Relaxed crystal structures

Nb3Re2 (P4/mmm), relaxed in r2SCAN:
{"group": "P4/mmm", "cell": {"a": 3.202, "c": 16.184}, "sites": [["Nb", "1a", 0, 0, 0], ["Nb", "1d", 0.5, 0.5, 0.5], ["Nb", "2g", 0, 0, 0.1968], ["Nb", "2g", 0, 0, 0.3934], ["Re", "2h", 0.5, 0.5, 0.0986], ["Re", "2h", 0.5, 0.5, 0.2959]]}

Ti2Nb3 (I4/mmm), relaxed in r2SCAN:
{"group": "I4/mmm", "cell": {"a": 3.3, "c": 16.095}, "sites": [["Nb", "2a", 0, 0, 0], ["Nb", "4e", 0, 0, 0.2021], ["Ti", "4e", 0, 0, 0.4002]]}

Hf2Nb3 (I4/mmm), relaxed in PBE:
{"group": "I4/mmm", "cell": {"a": 3.4, "c": 17.059}, "sites": [["Nb", "2a", 0, 0, 0], ["Nb", "4e", 0, 0, 0.2086], ["Hf", "4e", 0, 0, 0.3988]]}

Hf2Nb3 (R-3m), relaxed in PBE:
{"group": "R-3m", "cell": {"a": 4.845, "c": 14.517}, "sites": [["Nb", "3a", 0, 0, 0], ["Nb", "6c", 0, 0, 0.4071], ["Hf", "6c", 0, 0, 0.2063]]}

Sc2Nb3 (I4/mmm), relaxed in PBE:
{"group": "I4/mmm", "cell": {"a": 3.353, "c": 18.081}, "sites": [["Nb", "2a", 0, 0, 0], ["Nb", "4e", 0, 0, 0.2142], ["Sc", "4e", 0, 0, 0.3936]]}

Zr2Nb3 (I4/mmm), relaxed in PBE:
{"group": "I4/mmm", "cell": {"a": 3.403, "c": 17.257}, "sites": [["Nb", "2a", 0, 0, 0], ["Nb", "4e", 0, 0, 0.2088], ["Zr", "4e", 0, 0, 0.3986]]}

Hf2Nb3 (I4/mmm), relaxed in r2SCAN:
{"group": "I4/mmm", "cell": {"a": 3.388, "c": 17.079}, "sites": [["Nb", "2a", 0, 0, 0], ["Nb", "4e", 0, 0, 0.2094], ["Hf", "4e", 0, 0, 0.3984]]}
